Relaxed crystal structures

Ta3Ge (I-4), relaxed in LDA:
{"group": "I-4", "cell": {"a": 10.21, "c": 5.102}, "sites": [["Ta", "8g", 0.0128, 0.1454, 0.2329], ["Ta", "8g", 0.0831, 0.5988, 0.0213], ["Ta", "8g", 0.1918, 0.7144, 0.49], ["Ge", "8g", 0.0251, 0.209, 0.7314]]}
